Relaxed crystal structures

YPSe4 (P-1), relaxed in r2SCAN+rVV10:
{"group": "P-1", "cell": {"a": 6.676, "b": 6.862, "c": 7.138, "alpha": 85.67, "beta": 87.79, "gamma": 83.23}, "sites": [["Y", "2i", 0.2076, 0.2061, 0.0648], ["P", "2i", 0.3048, 0.7625, 0.7968], ["Se", "2i", 0.0861, 0.0282, 0.7352], ["Se", "2i", 0.1123, 0.5257, 0.7595], ["Se", "2i", 0.3857, 0.7688, 0.0966], ["Se", "2i", 0.4287, 0.258, 0.386]]}

YWB4 (Cmmm), relaxed in r2SCAN+rVV10:
{"group": "Cmmm", "cell": {"a": 7.397, "b": 9.486, "c": 3.611}, "sites": [["Y", "4i", 0, 0.2996, 0], ["W", "4g", 0.1692, 0, 0], ["B", "4h", 0.3756, 0, 0.5], ["B", "8q", 0.2247, 0.1579, 0.5], ["B", "4j", 0, 0.0918, 0.5]]}

KYTe4 (P4/nbm), relaxed in r2SCAN+rVV10:
{"group": "P4/nbm", "origin": 2, "cell": {"a": 6.829, "c": 8.62}, "sites": [["Y", "2a", 0.25, 0.25, 0], ["K", "2b", 0.25, 0.25, 0.5], ["Te", "8m", 0.1051, 0.8949, 0.213]]}

TlYTe4 (I4/mcm), relaxed in r2SCAN+rVV10:
{"group": "I4/mcm", "cell": {"a": 6.809, "c": 17.133}, "sites": [["Y", "4a", 0, 0, 0.25], ["Tl", "4c", 0, 0, 0], ["Te", "16l", 0.1451, 0.6451, 0.1427]]}

YInTe4 (I4/mcm), relaxed in r2SCAN+rVV10:
{"group": "I4/mcm", "cell": {"a": 6.801, "c": 16.923}, "sites": [["Y", "4a", 0, 0, 0.25], ["In", "4c", 0, 0, 0], ["Te", "16l", 0.1454, 0.6454, 0.141]]}

TlYSe4 (I4/mcm), relaxed in r2SCAN+rVV10:
{"group": "I4/mcm", "cell": {"a": 6.22, "c": 16.455}, "sites": [["Y", "4a", 0, 0, 0.25], ["Tl", "4c", 0, 0, 0], ["Se", "16l", 0.1361, 0.6361, 0.1455]]}

TlYS4 (I4/mcm), relaxed in r2SCAN+rVV10:
{"group": "I4/mcm", "cell": {"a": 5.891, "c": 15.943}, "sites": [["Y", "4a", 0, 0, 0.25], ["Tl", "4c", 0, 0, 0], ["S", "16l", 0.1257, 0.6257, 0.148]]}

TlYTe4 (I4/mcm), relaxed in r2SCAN:
{"group": "I4/mcm", "cell": {"a": 6.847, "c": 17.411}, "sites": [["Y", "4a", 0, 0, 0.25], ["Tl", "4c", 0, 0, 0], ["Te", "16l", 0.1446, 0.6446, 0.144]]}

TlYTe4 (P4/nmm), relaxed in r2SCAN+rVV10:
{"group": "P4/nmm", "origin": 2, "cell": {"a": 4.33, "c": 19.777}, "sites": [["Y", "2c", 0.25, 0.25, 0.1036], ["Tl", "2c", 0.25, 0.25, 0.5689], ["Te", "2c", 0.25, 0.25, 0.9424], ["Te", "2c", 0.25, 0.25, 0.4101], ["Te", "4f", 0.75, 0.25, 0.2304]]}

TlYTe4 (P4/nmm), relaxed in r2SCAN+rVV10:
{"group": "P4/nmm", "origin": 2, "cell": {"a": 4.418, "c": 20.091}, "sites": [["Y", "2c", 0.25, 0.25, 0.1005], ["Tl", "2c", 0.25, 0.25, 0.6343], ["Te", "2c", 0.25, 0.25, 0.9435], ["Te", "2b", 0.75, 0.25, 0.5], ["Te", "4f", 0.75, 0.25, 0.2228]]}

TlYTe4 (P4/mcc), relaxed in r2SCAN+rVV10:
{"group": "P4/mcc", "cell": {"a": 6.953, "c": 8.015}, "sites": [["Tl", "2a", 0, 0, 0.25], ["Y", "2c", 0.5, 0.5, 0.25], ["Te", "8m", 0.1671, 0.3821, 0]]}
